Relaxed structures from a DFT study of interstitial H in amorphous Ga2O3

They can include metastable forms and reference structures, such as a clean host or a free molecule. Learned potentials proposed many of the starting structures, and made any amorphous part.

A periodic cell (Ga72HO108, charge +1), relaxed in HSE06:
181
Lattice="12.8758 0 0 0 12.8758 0 0 0 12.8758" pbc="T T T"
O 0.064 2.973 0.025
O 1.782 0.69 0.117
O 2.977 3.384 0.134
Ga 1.104 7.574 0.09
Ga 10.974 9.515 0.089
O 2.507 8.868 0.228
O 7.845 6.279 0.363
O 0.988 11.027 0.471
Ga 11.31 2.258 0.744
O 12.466 8.564 0.697
Ga 3.843 7.828 0.837
Ga 1.56 2.35 0.852
Ga 4.746 3.141 0.945
O 2.581 6.48 0.895
O 8.368 12.099 0.981
O 11.994 0.484 1.062
O 4.71 1.226 1.079
O 10.803 4.332 1.213
Ga 7.012 10.831 1.238
O 6.328 4.134 1.309
Ga 6.655 7.471 1.262
O 7.594 9.068 1.416
O 9.522 2.104 1.48
Ga 12.242 5.425 1.531
O 10.418 9.449 1.87
Ga 8.855 0.533 2.173
Ga 2.645 5.178 2.204
O 4.85 8.617 2.169
Ga 1.27 10.652 2.244
O 5.603 11.454 2.217
O 3.831 3.741 2.509
O 0.822 4.815 2.51
Ga 5.491 0.392 2.568
O 11.425 6.727 2.555
Ga 11.925 8.496 2.557
O 2.893 11.223 2.602
O 1.568 2.286 2.72
O 11.737 2.344 2.677
O 7.173 1.151 2.795
O 6.319 6.483 2.825
Ga 8.879 9.249 2.831
Ga 11.954 0.299 2.93
Ga 7.002 4.754 2.874
O 0.926 8.894 2.94
Ga 9.997 3.228 3.039
O 8.828 4.753 3.064
Ga 4.32 10.315 3.139
O 12.831 11.478 3.264
O 10.157 12.814 3.35
Ga 0.143 3.345 3.548
O 3.373 6.299 3.498
O 8.894 7.556 3.63
O 8.056 10.686 3.556
Ga 10.108 6.01 3.68
Ga 3.169 2.446 3.773
Ga 4.905 7.388 3.784
O 4.42 1.008 3.932
O 11.197 4.4 4.057
O 6.44 3.654 4.279
O 11.38 9.122 4.328
Ga 1.935 8.444 4.441
O 3.713 8.86 4.387
Ga 7.382 2.012 4.506
O 9.225 2.18 4.454
O 12.224 0.888 4.718
O 6.208 8.405 4.716
Ga 12.52 10.478 4.832
O 4.687 11.203 4.849
Ga 10.343 0.724 5.136
O 2.282 1.358 5.144
Ga 7.702 7.419 5.072
O 3.087 3.809 5.193
Ga 7.821 11.479 5.159
O 6.931 0.316 5.262
O 0.401 3.769 5.327
Ga 3.148 5.642 5.284
O 10.746 6.449 5.407
O 1.699 6.895 5.375
Ga 3.628 12.771 5.35
O 5.003 6.088 5.558
O 1.093 9.58 5.638
Ga 10.571 8.236 5.747
O 7.749 5.684 5.843
Ga 5.276 9.697 5.753
Ga 11.829 4.892 5.854
Ga 0.576 0.166 5.975
Ga 6.229 4.508 5.976
O 9.341 12.119 5.983
O 8.781 8.505 6.128
O 2.12 11.934 6.09
Ga 1.727 2.799 6.199
O 12.072 11.643 6.151
O 6.9 10.472 6.442
O 6.839 2.697 6.611
Ga 6.295 0.842 6.897
O 10.345 1.375 6.938
O 4.55 0.347 7.062
O 4.543 8.657 7.078
O 0.581 1.542 7.184
O 12.795 5.92 7.228
Ga 1.344 7.041 7.208
O 11.314 9.094 7.172
Ga 1.894 10.35 7.189
O 11.013 4.145 7.42
O 2.947 6.034 7.368
Ga 5.082 6.875 7.432
Ga 7.66 9.136 7.585
Ga 9.33 0.009 7.683
O 5.263 4.885 7.73
Ga 8.291 6.051 7.654
O 6.95 7.378 7.673
O 2.413 3.128 7.884
Ga 11.716 10.828 7.86
O 7.666 0.667 8.108
Ga 11.012 2.486 8.212
O 9.912 6.606 8.23
O 1.466 8.588 8.188
O 0.612 11.246 8.204
Ga 3.42 4.547 8.305
O 3.436 10.673 8.271
Ga 7.791 2.687 8.356
O 7.733 4.578 8.558
Ga 11.52 5.589 8.565
O 10.577 12.048 8.735
Ga 3.898 12.453 8.662
Ga 10.639 8.372 8.774
Ga 1.288 1.937 8.904
Ga 4.519 9.23 8.923
O 9.004 9.204 8.872
O 6.433 9.898 8.95
H 6.368 10.867 8.879
O 2.292 0.328 9.267
O 9.395 2.401 9.273
O 4.734 7.349 9.284
O 12.321 2.171 9.43
O 6.242 2.684 9.434
Ga 5.987 4.544 9.503
O 11.919 7.262 9.494
O 11.743 9.817 9.596
Ga 0.508 8.894 9.804
Ga 1.065 11.936 9.813
O 5.288 12.232 9.818
O 4.02 4.373 9.996
O 12.206 4.829 10.192
O 1.578 2.897 10.515
Ga 8.415 9.575 10.581
O 1.586 10.344 10.589
O 8.858 11.284 10.692
Ga 10.727 11.944 10.653
O 4.629 9.338 10.826
O 12.636 12.668 10.841
O 6.367 5.662 10.902
Ga 5.66 7.474 10.91
Ga 5.856 1.807 11
Ga 12.622 3.177 11.006
O 7.433 8.1 11.023
Ga 9.147 2.117 11.123
O 0.803 7.662 11.144
O 4.055 1.429 11.171
Ga 3.264 3.184 11.185
Ga 12.182 6.412 11.168
Ga 5.218 11.033 11.206
O 7.449 1.144 11.497
O 9.884 0.482 11.599
O 10.275 6.133 11.699
O 10.788 2.935 11.79
O 9.722 8.79 11.83
O 8.397 3.775 11.895
Ga 8.795 7.207 11.976
Ga 8.219 12.413 12.001
O 5.486 3.341 12.05
Ga 2.345 10.424 12.236
O 6.693 11.114 12.268
O 11.289 11.126 12.274
O 3.778 11.565 12.289
Ga 6.852 4.653 12.436
Ga 9.971 4.499 12.46
Ga 3.537 0.459 12.687
Ga 12.757 12.321 12.669
O 0.041 5.99 12.839
O 5.328 7.333 12.787

A periodic cell (Ga72HO108, charge -1), relaxed in r2SCAN:
181
Lattice="12.8758 0 0 0 12.8758 0 0 0 12.8758" pbc="T T T"
O 0.051 3.057 0.052
Ga 1.097 7.622 0.129
Ga 10.992 9.499 0.137
O 1.724 0.751 0.158
O 2.979 3.448 0.163
O 2.543 8.88 0.233
O 7.858 6.224 0.294
O 1.19 11.029 0.335
Ga 11.316 2.216 0.715
Ga 3.852 7.803 0.841
O 12.533 8.647 0.807
Ga 1.545 2.425 0.872
Ga 4.746 3.121 0.937
O 2.576 6.466 0.876
O 12.019 0.462 1.026
O 8.298 12.081 0.951
O 4.669 1.23 1.139
Ga 6.958 10.782 1.135
O 10.761 4.333 1.209
Ga 6.692 7.406 1.197
O 6.349 4.079 1.265
O 9.516 2.061 1.446
O 7.577 9.041 1.393
Ga 12.213 5.419 1.528
O 10.405 9.443 1.923
Ga 1.315 10.579 2.103
Ga 8.837 0.499 2.167
Ga 2.639 5.188 2.217
O 4.828 8.616 2.178
O 5.595 11.439 2.168
O 3.858 3.764 2.528
O 0.803 4.815 2.504
Ga 5.502 0.376 2.583
O 11.731 2.35 2.645
O 11.398 6.727 2.56
Ga 11.929 8.496 2.617
O 1.571 2.304 2.739
O 2.858 11.209 2.713
O 7.174 1.152 2.807
Ga 6.985 4.736 2.843
O 6.277 6.452 2.751
Ga 8.841 9.243 2.839
Ga 11.98 0.255 2.882
Ga 9.993 3.225 2.998
O 0.97 8.868 2.961
O 8.81 4.743 3.05
Ga 4.327 10.303 3.135
O 12.852 11.425 3.16
O 10.175 12.776 3.315
O 3.315 6.348 3.498
Ga 0.124 3.341 3.558
O 8.857 7.543 3.631
O 8.041 10.685 3.575
Ga 10.078 6.015 3.696
Ga 3.176 2.472 3.79
Ga 4.927 7.357 3.804
O 4.424 1.015 3.941
O 11.173 4.404 4.061
O 6.43 3.667 4.27
O 9.239 2.156 4.418
O 11.428 9.115 4.381
Ga 7.391 2.024 4.547
Ga 1.974 8.427 4.45
O 3.758 8.854 4.455
O 12.254 0.894 4.656
O 6.235 8.43 4.699
Ga 12.603 10.489 4.783
O 4.718 11.214 4.837
Ga 10.362 0.693 5.097
Ga 7.714 7.45 5.131
O 2.284 1.402 5.18
O 3.085 3.832 5.19
Ga 7.798 11.443 5.193
O 6.931 0.288 5.255
O 0.391 3.801 5.329
Ga 3.166 5.66 5.33
Ga 3.643 12.774 5.329
O 10.739 6.478 5.417
O 1.678 6.89 5.393
O 5.014 6.136 5.46
O 1.136 9.583 5.652
O 7.801 5.698 5.84
Ga 10.567 8.267 5.807
Ga 5.227 9.669 5.761
Ga 0.61 0.214 5.942
Ga 11.833 4.935 5.857
Ga 6.24 4.562 5.962
O 9.347 12.102 5.97
O 8.773 8.581 6.142
O 12.086 11.664 6.081
O 2.133 11.952 6.066
Ga 1.741 2.879 6.237
O 6.83 10.48 6.489
O 6.903 2.668 6.55
Ga 6.313 0.832 6.896
O 10.373 1.38 6.889
O 4.547 0.412 7.031
O 0.565 1.569 7.173
O 12.792 5.983 7.236
Ga 1.369 7.098 7.231
O 4.556 8.662 7.162
O 11.299 9.114 7.245
Ga 1.922 10.386 7.204
O 11.017 4.179 7.421
O 3.037 6.116 7.367
Ga 5.005 6.839 7.507
O 5.408 4.977 7.63
Ga 7.551 9.164 7.638
Ga 9.346 0.022 7.665
Ga 8.256 6.031 7.697
O 6.922 7.376 7.681
Ga 11.707 10.873 7.802
O 2.215 3.359 7.95
O 7.682 0.647 8.106
Ga 11.045 2.494 8.173
O 1.453 8.654 8.211
O 3.496 10.768 8.235
O 0.601 11.303 8.161
Ga 7.821 2.664 8.334
O 9.877 6.647 8.262
O 7.788 4.517 8.586
Ga 11.5 5.652 8.569
Ga 3.905 12.545 8.629
O 10.582 12.069 8.711
Ga 2.634 4.937 8.829
Ga 1.273 2.014 8.904
Ga 10.546 8.457 8.876
O 8.919 9.259 8.876
Ga 4.579 9.304 8.994
O 2.285 0.398 9.222
O 9.433 2.336 9.238
O 6.414 9.871 9.167
O 6.196 2.578 9.331
O 12.327 2.216 9.432
Ga 5.848 4.417 9.356
O 4.722 7.409 9.422
O 11.892 7.354 9.505
H 1.595 5.805 9.564
O 11.688 9.941 9.645
Ga 0.449 8.954 9.818
Ga 1.054 12.002 9.774
O 3.995 4.343 9.936
O 5.283 12.581 9.878
O 12.16 4.876 10.201
Ga 7.886 9.71 10.382
O 1.529 10.395 10.53
O 1.584 2.957 10.555
Ga 10.786 11.744 10.638
Ga 5.774 1.555 10.822
O 6.388 5.469 10.813
O 4.211 9.697 10.816
O 8.932 11.123 10.776
O 12.633 12.688 10.831
Ga 5.781 7.206 10.899
Ga 12.622 3.23 11.013
Ga 9.173 2.029 11.08
O 7.437 8.049 11.065
Ga 5.211 11.208 11.117
O 3.94 1.421 11.22
Ga 3.316 3.193 11.215
Ga 12.13 6.474 11.184
O 0.725 7.765 11.201
O 7.434 1.052 11.423
O 9.926 0.404 11.551
O 10.254 6.063 11.645
O 10.806 2.886 11.777
O 9.903 8.697 11.838
O 8.417 3.655 11.869
O 5.475 3.199 12.001
Ga 8.866 7.25 11.991
Ga 2.606 10.32 12.001
Ga 8.294 12.367 11.959
O 6.719 10.965 12.125
O 11.367 11.109 12.337
Ga 6.852 4.48 12.354
Ga 9.956 4.453 12.432
O 3.879 11.639 12.39
Ga 12.864 12.294 12.65
O 5.328 7.324 12.739
Ga 3.475 0.478 12.762
O 0.005 6.048 12.856

A periodic cell (Ga72HO108, charge -1), relaxed in HSE06:
181
Lattice="12.8758 0 0 0 12.8758 0 0 0 12.8758" pbc="T T T"
O 0.054 3.054 0.045
Ga 1.095 7.625 0.118
O 1.729 0.759 0.166
O 2.983 3.442 0.15
O 2.545 8.873 0.204
Ga 11.003 9.492 0.151
O 7.854 6.235 0.29
O 1.183 11.034 0.345
Ga 11.326 2.226 0.729
Ga 3.851 7.81 0.834
O 12.547 8.654 0.824
Ga 1.548 2.431 0.869
Ga 4.745 3.124 0.93
O 2.575 6.477 0.887
O 12.021 0.467 1.033
O 8.288 12.097 0.953
O 4.669 1.236 1.141
Ga 6.954 10.795 1.143
O 10.774 4.328 1.198
Ga 6.693 7.413 1.192
O 6.34 4.093 1.264
O 7.566 9.052 1.4
O 9.526 2.07 1.46
Ga 12.212 5.425 1.524
O 10.409 9.432 1.93
Ga 1.306 10.581 2.111
Ga 8.83 0.512 2.163
Ga 2.639 5.199 2.225
O 4.815 8.617 2.178
O 5.597 11.447 2.185
O 3.845 3.766 2.514
O 0.802 4.824 2.498
Ga 5.499 0.384 2.587
O 11.4 6.726 2.561
Ga 11.934 8.491 2.627
O 1.573 2.324 2.734
O 11.736 2.352 2.657
O 6.281 6.458 2.745
O 2.855 11.193 2.706
O 7.171 1.158 2.812
Ga 6.99 4.742 2.837
Ga 8.839 9.241 2.835
Ga 11.966 0.246 2.886
Ga 9.997 3.226 3.008
O 8.815 4.745 3.043
O 0.969 8.876 2.979
Ga 4.324 10.305 3.141
O 12.845 11.423 3.168
O 10.162 12.792 3.312
Ga 0.129 3.354 3.549
O 3.325 6.344 3.506
O 8.859 7.545 3.632
O 8.051 10.679 3.583
Ga 10.08 6.016 3.692
Ga 3.173 2.479 3.788
Ga 4.929 7.359 3.799
O 4.415 1.016 3.937
O 11.172 4.409 4.058
O 6.446 3.68 4.272
O 9.237 2.164 4.426
O 11.438 9.108 4.388
Ga 7.391 2.031 4.547
Ga 1.981 8.437 4.461
O 3.764 8.853 4.453
O 12.239 0.868 4.66
O 6.234 8.421 4.701
Ga 12.606 10.483 4.789
O 4.702 11.209 4.846
Ga 10.354 0.703 5.098
Ga 7.717 7.449 5.127
O 2.29 1.411 5.174
O 3.069 3.843 5.181
Ga 7.802 11.451 5.189
O 6.93 0.296 5.254
O 0.38 3.792 5.323
Ga 3.176 5.666 5.336
Ga 3.636 12.782 5.333
O 10.743 6.475 5.41
O 1.7 6.903 5.405
O 5.02 6.133 5.465
O 1.149 9.597 5.654
O 7.801 5.704 5.842
Ga 10.57 8.259 5.804
Ga 5.233 9.667 5.757
Ga 0.595 0.206 5.95
Ga 11.832 4.932 5.857
Ga 6.245 4.572 5.963
O 9.342 12.122 5.965
O 8.779 8.57 6.137
O 12.092 11.647 6.093
O 2.124 11.966 6.069
Ga 1.736 2.877 6.228
O 6.896 2.673 6.55
O 6.843 10.471 6.472
Ga 6.31 0.842 6.89
O 10.385 1.375 6.9
O 4.55 0.41 7.032
O 0.576 1.566 7.166
O 12.795 5.982 7.229
Ga 1.376 7.092 7.239
O 4.575 8.666 7.166
O 11.295 9.108 7.241
Ga 1.916 10.396 7.207
O 11.029 4.177 7.423
O 3.044 6.116 7.373
Ga 5.016 6.846 7.514
O 5.417 4.987 7.634
Ga 7.56 9.157 7.623
Ga 9.349 0.025 7.663
Ga 8.259 6.03 7.695
O 6.931 7.375 7.676
Ga 11.705 10.861 7.811
O 2.215 3.352 7.94
O 7.686 0.658 8.089
Ga 11.034 2.501 8.182
O 1.442 8.652 8.207
O 3.494 10.768 8.227
O 0.595 11.3 8.168
Ga 7.813 2.668 8.333
O 9.882 6.637 8.252
O 7.785 4.518 8.579
Ga 11.509 5.65 8.566
Ga 3.899 12.542 8.625
O 10.555 12.037 8.714
Ga 2.64 4.925 8.819
Ga 1.274 2.011 8.894
Ga 10.553 8.443 8.864
O 8.926 9.243 8.865
Ga 4.594 9.313 8.993
O 6.429 9.87 9.149
O 2.277 0.392 9.222
O 9.424 2.343 9.239
O 6.195 2.584 9.332
O 12.329 2.216 9.424
Ga 5.846 4.419 9.357
O 4.746 7.421 9.428
H 1.591 5.799 9.547
O 11.885 7.34 9.504
O 11.692 9.926 9.638
Ga 0.453 8.953 9.816
Ga 1.046 11.999 9.779
O 3.992 4.336 9.936
O 5.267 12.583 9.878
O 12.16 4.871 10.202
Ga 7.888 9.694 10.352
O 1.58 2.954 10.543
O 1.527 10.396 10.534
Ga 10.771 11.731 10.645
Ga 5.776 1.567 10.824
O 6.382 5.461 10.821
O 4.216 9.72 10.802
O 8.928 11.083 10.813
O 12.624 12.669 10.836
Ga 5.797 7.203 10.905
Ga 12.621 3.224 11.006
Ga 9.17 2.017 11.078
O 7.452 8.048 11.067
Ga 5.199 11.227 11.128
O 3.947 1.427 11.226
Ga 3.304 3.187 11.207
Ga 12.117 6.469 11.183
O 0.708 7.762 11.196
O 7.432 1.046 11.41
O 9.903 0.384 11.529
O 10.246 6.037 11.635
O 10.808 2.864 11.78
O 8.422 3.642 11.881
O 9.948 8.653 11.859
O 5.488 3.191 12.006
Ga 8.877 7.239 11.991
Ga 2.598 10.331 12.004
Ga 8.274 12.356 11.956
O 6.696 11.003 12.146
O 11.36 11.101 12.343
Ga 9.965 4.433 12.425
Ga 6.859 4.471 12.356
O 3.861 11.65 12.387
O 5.33 7.341 12.737
Ga 12.847 12.286 12.655
Ga 3.475 0.488 12.766
O 12.869 6.064 12.856

A periodic cell (Ga72HO108, charge -1), relaxed in r2SCAN:
181
Lattice="12.8758 0 0 0 12.8758 0 0 0 12.8758" pbc="T T T"
Ga 10.867 9.353 0.012
O 0.068 3.018 0.055
Ga 1.132 7.605 0.103
O 1.751 0.755 0.228
O 2.98 3.499 0.179
O 7.93 6.189 0.17
O 2.538 8.896 0.219
O 1.132 11.014 0.344
Ga 11.338 2.199 0.726
O 12.463 8.552 0.689
Ga 1.567 2.43 0.896
Ga 4.779 3.157 0.924
O 2.605 6.518 0.928
Ga 3.864 7.856 0.865
O 11.972 0.414 1.032
Ga 6.817 7.4 1.034
O 8.33 12.087 0.976
O 4.701 1.265 1.127
Ga 6.96 10.814 1.182
O 6.38 4.099 1.294
O 10.83 4.28 1.29
O 7.548 9.065 1.424
O 9.535 2.07 1.458
Ga 12.266 5.431 1.49
O 10.373 9.388 1.839
Ga 1.297 10.643 2.124
Ga 8.853 0.509 2.172
Ga 2.671 5.189 2.192
O 4.78 8.742 2.183
O 5.591 11.491 2.203
O 3.888 3.777 2.53
O 0.839 4.845 2.531
O 11.441 6.716 2.542
Ga 11.913 8.502 2.54
Ga 5.516 0.425 2.583
O 11.772 2.3 2.667
O 6.332 6.534 2.68
O 2.821 11.296 2.747
O 7.194 1.183 2.801
O 1.596 2.341 2.76
Ga 8.841 9.231 2.826
Ga 11.969 0.276 2.91
Ga 7 4.798 2.851
O 0.946 8.896 2.916
Ga 10.018 3.232 2.995
O 8.831 4.763 3.053
Ga 4.295 10.384 3.141
O 12.816 11.438 3.181
O 10.163 12.789 3.346
O 3.429 6.34 3.479
Ga 0.134 3.37 3.552
O 8.882 7.545 3.65
O 8.046 10.678 3.573
Ga 10.118 6.018 3.666
Ga 4.955 7.463 3.682
Ga 3.208 2.493 3.789
O 4.458 1.05 3.958
O 11.205 4.38 4.063
O 6.444 3.702 4.266
O 11.377 9.104 4.339
O 9.244 2.188 4.436
Ga 1.951 8.479 4.432
Ga 7.394 2.049 4.524
O 3.736 8.89 4.451
O 12.235 0.878 4.71
O 6.211 8.41 4.716
Ga 12.533 10.473 4.779
O 4.698 11.245 4.855
Ga 10.34 0.709 5.119
O 2.307 1.398 5.149
Ga 7.708 7.437 5.119
O 3.109 3.853 5.22
Ga 7.792 11.447 5.184
O 6.94 0.313 5.25
O 0.41 3.801 5.337
Ga 3.201 5.689 5.256
Ga 3.617 12.797 5.333
O 10.784 6.468 5.378
O 1.738 6.916 5.376
O 5.029 6.102 5.593
O 1.093 9.591 5.644
Ga 10.54 8.241 5.8
Ga 5.21 9.687 5.753
Ga 11.833 4.917 5.86
O 7.769 5.699 5.875
Ga 0.548 0.158 5.997
Ga 6.232 4.547 5.978
O 9.329 12.101 5.98
O 12.043 11.63 6.103
O 2.109 11.959 6.079
Ga 1.725 2.82 6.199
O 8.743 8.556 6.161
O 6.822 10.479 6.472
O 6.846 2.699 6.565
Ga 6.288 0.836 6.88
O 10.343 1.373 6.92
O 4.526 0.42 7.048
O 0.562 1.563 7.18
O 12.824 5.951 7.242
Ga 1.355 7.099 7.205
O 4.542 8.69 7.156
O 11.28 9.091 7.233
Ga 1.901 10.391 7.21
O 11.033 4.16 7.427
O 2.977 6.128 7.439
Ga 5.028 6.895 7.512
Ga 9.32 0.001 7.675
Ga 8.286 6.069 7.72
O 6.905 7.359 7.726
Ga 7.527 9.176 7.667
O 5.229 4.887 7.76
Ga 11.693 10.832 7.828
O 2.374 3.171 7.894
O 7.663 0.675 8.093
O 9.964 6.655 8.068
Ga 11.018 2.488 8.199
O 1.428 8.65 8.19
O 3.475 10.776 8.249
O 0.581 11.327 8.159
Ga 7.796 2.658 8.342
Ga 3.38 4.587 8.326
O 7.713 4.538 8.533
Ga 11.524 5.644 8.565
O 10.559 12.044 8.717
Ga 3.891 12.55 8.656
Ga 1.263 1.973 8.918
Ga 10.545 8.419 8.88
O 8.899 9.181 8.908
Ga 4.593 9.342 8.998
O 6.429 9.875 9.157
O 2.258 0.371 9.27
O 9.406 2.388 9.263
O 12.307 2.171 9.441
O 6.194 2.611 9.37
O 4.689 7.44 9.408
Ga 5.954 4.453 9.486
O 11.86 7.305 9.553
O 11.701 9.893 9.62
Ga 0.448 8.909 9.821
Ga 1.011 11.975 9.802
O 5.261 12.605 9.905
O 3.99 4.386 10.013
O 12.212 4.85 10.174
H 8.702 6.416 10.159
O 1.552 2.947 10.531
Ga 7.944 9.665 10.45
O 1.506 10.367 10.536
Ga 10.701 11.778 10.643
O 8.838 11.213 10.709
O 4.227 9.707 10.831
Ga 5.771 1.619 10.883
O 6.336 5.559 10.875
Ga 5.698 7.303 10.935
O 12.579 12.646 10.857
Ga 12.602 3.2 11.021
Ga 9.17 2.077 11.118
O 0.822 7.675 11.142
Ga 5.211 11.229 11.142
O 3.936 1.482 11.246
Ga 3.237 3.227 11.228
Ga 12.213 6.401 11.226
O 7.197 8.269 11.351
O 7.436 1.118 11.457
O 9.904 0.431 11.577
Ga 8.85 7.069 11.553
O 9.728 8.695 11.653
O 10.81 2.914 11.805
O 8.459 3.729 11.873
O 5.528 3.254 12.017
O 10.521 6.15 12.042
Ga 2.588 10.339 12.002
Ga 8.242 12.402 11.98
O 6.677 11.121 12.209
O 11.257 11.017 12.3
Ga 6.898 4.564 12.4
O 3.842 11.659 12.386
Ga 9.985 4.497 12.531
Ga 12.722 12.183 12.663
Ga 3.482 0.502 12.777
O 0.21 5.938 12.847
O 5.285 7.238 12.801

A periodic cell (Ga72HO108, charge -1), relaxed in HSE06:
181
Lattice="12.8758 0 0 0 12.8758 0 0 0 12.8758" pbc="T T T"
O 0.074 3.016 0.05
Ga 10.872 9.344 0.027
Ga 1.126 7.611 0.098
O 1.765 0.768 0.244
O 2.988 3.496 0.168
O 7.924 6.198 0.163
O 2.535 8.892 0.19
O 1.121 11.021 0.352
Ga 11.355 2.204 0.74
O 12.47 8.557 0.708
Ga 3.86 7.867 0.847
Ga 1.575 2.44 0.897
Ga 4.781 3.163 0.918
O 2.604 6.533 0.944
O 11.975 0.416 1.038
Ga 6.816 7.406 1.025
O 8.316 12.1 0.974
O 4.71 1.273 1.128
Ga 6.953 10.822 1.183
O 6.374 4.114 1.293
O 10.847 4.274 1.285
O 7.537 9.073 1.427
O 9.551 2.076 1.469
Ga 12.269 5.437 1.491
O 10.372 9.375 1.85
Ga 1.286 10.649 2.131
Ga 8.85 0.519 2.164
Ga 2.676 5.204 2.205
O 4.765 8.753 2.171
O 5.596 11.498 2.216
O 3.881 3.782 2.517
O 0.843 4.857 2.531
O 11.443 6.715 2.545
Ga 5.517 0.434 2.584
Ga 11.915 8.498 2.552
O 11.782 2.299 2.678
O 6.335 6.54 2.667
O 2.816 11.29 2.736
O 7.195 1.187 2.803
O 1.602 2.366 2.759
Ga 7.006 4.804 2.847
Ga 8.835 9.226 2.824
Ga 11.956 0.27 2.914
O 0.944 8.907 2.933
Ga 10.026 3.234 3
O 8.837 4.765 3.045
Ga 4.29 10.396 3.144
O 12.807 11.436 3.188
O 10.152 12.804 3.342
Ga 0.141 3.381 3.547
O 3.454 6.339 3.489
O 8.054 10.669 3.582
Ga 10.12 6.018 3.665
Ga 4.956 7.483 3.652
O 8.879 7.543 3.653
Ga 3.211 2.502 3.788
O 4.453 1.052 3.951
O 11.206 4.384 4.059
O 6.463 3.712 4.268
O 11.387 9.095 4.348
O 9.244 2.195 4.441
Ga 1.958 8.49 4.44
O 3.741 8.898 4.439
Ga 7.397 2.054 4.518
O 12.22 0.853 4.716
O 6.204 8.391 4.718
Ga 12.535 10.467 4.784
O 4.683 11.243 4.863
Ga 10.332 0.718 5.119
O 2.323 1.412 5.146
Ga 7.706 7.429 5.119
O 6.94 0.322 5.249
O 3.095 3.868 5.21
Ga 7.794 11.455 5.179
O 0.4 3.792 5.334
Ga 3.22 5.697 5.263
Ga 3.611 12.807 5.338
O 10.783 6.463 5.375
O 1.768 6.93 5.387
O 5.036 6.083 5.623
O 1.105 9.604 5.644
Ga 5.212 9.682 5.747
Ga 10.54 8.233 5.8
Ga 11.833 4.914 5.859
O 7.771 5.699 5.881
Ga 0.527 0.149 6.011
Ga 6.241 4.548 5.985
O 9.322 12.121 5.974
O 12.043 11.611 6.114
O 2.097 11.974 6.08
Ga 1.725 2.823 6.191
O 8.746 8.54 6.158
O 6.833 10.465 6.452
O 6.837 2.706 6.567
Ga 6.286 0.848 6.873
O 10.356 1.368 6.93
O 4.53 0.417 7.048
O 0.575 1.561 7.173
O 12.825 5.956 7.232
Ga 1.363 7.094 7.21
O 4.559 8.689 7.156
O 11.27 9.082 7.234
Ga 1.893 10.403 7.211
O 11.048 4.159 7.429
O 2.977 6.128 7.458
Ga 5.036 6.894 7.519
Ga 9.324 0.005 7.672
Ga 8.287 6.065 7.723
O 6.912 7.353 7.721
Ga 7.533 9.165 7.65
O 5.227 4.888 7.78
Ga 11.686 10.817 7.835
O 2.368 3.18 7.887
O 7.668 0.687 8.075
O 9.964 6.639 8.077
Ga 11.01 2.494 8.206
O 1.417 8.649 8.186
O 3.471 10.775 8.234
O 0.571 11.325 8.164
Ga 7.789 2.661 8.346
Ga 3.382 4.584 8.331
O 7.707 4.537 8.53
Ga 11.535 5.642 8.561
O 10.532 12.013 8.719
Ga 3.885 12.545 8.651
Ga 1.265 1.973 8.906
Ga 10.546 8.404 8.877
O 8.902 9.168 8.898
Ga 4.602 9.348 8.992
O 6.438 9.873 9.132
O 2.25 0.366 9.267
O 9.4 2.392 9.264
O 12.31 2.17 9.431
O 6.196 2.613 9.375
O 4.709 7.45 9.411
Ga 5.949 4.449 9.493
O 11.859 7.292 9.55
O 11.702 9.877 9.614
Ga 0.45 8.909 9.818
Ga 1 11.976 9.803
O 5.244 12.603 9.902
O 3.985 4.372 10.017
O 12.22 4.843 10.172
H 8.698 6.411 10.161
Ga 7.926 9.66 10.414
O 1.549 2.934 10.523
O 1.499 10.372 10.537
Ga 10.684 11.764 10.646
O 8.829 11.183 10.734
O 4.223 9.732 10.812
Ga 5.776 1.633 10.891
O 6.334 5.549 10.882
Ga 5.717 7.296 10.932
O 12.565 12.625 10.862
Ga 12.604 3.191 11.015
Ga 9.17 2.067 11.117
O 0.803 7.678 11.143
Ga 3.225 3.217 11.223
Ga 12.212 6.393 11.221
Ga 5.192 11.246 11.152
O 3.948 1.486 11.256
O 7.208 8.272 11.337
O 7.436 1.112 11.447
O 9.886 0.413 11.56
Ga 8.862 7.065 11.559
O 9.761 8.665 11.668
O 10.818 2.891 11.808
O 8.47 3.716 11.887
O 5.549 3.249 12.025
O 10.522 6.119 12.025
Ga 2.574 10.351 12.003
Ga 8.227 12.394 11.976
O 6.653 11.143 12.221
O 11.243 11.008 12.305
Ga 6.912 4.559 12.403
O 3.823 11.667 12.386
Ga 10.003 4.473 12.526
Ga 12.695 12.169 12.667
Ga 3.487 0.512 12.786
O 0.203 5.952 12.85
O 5.288 7.264 12.791
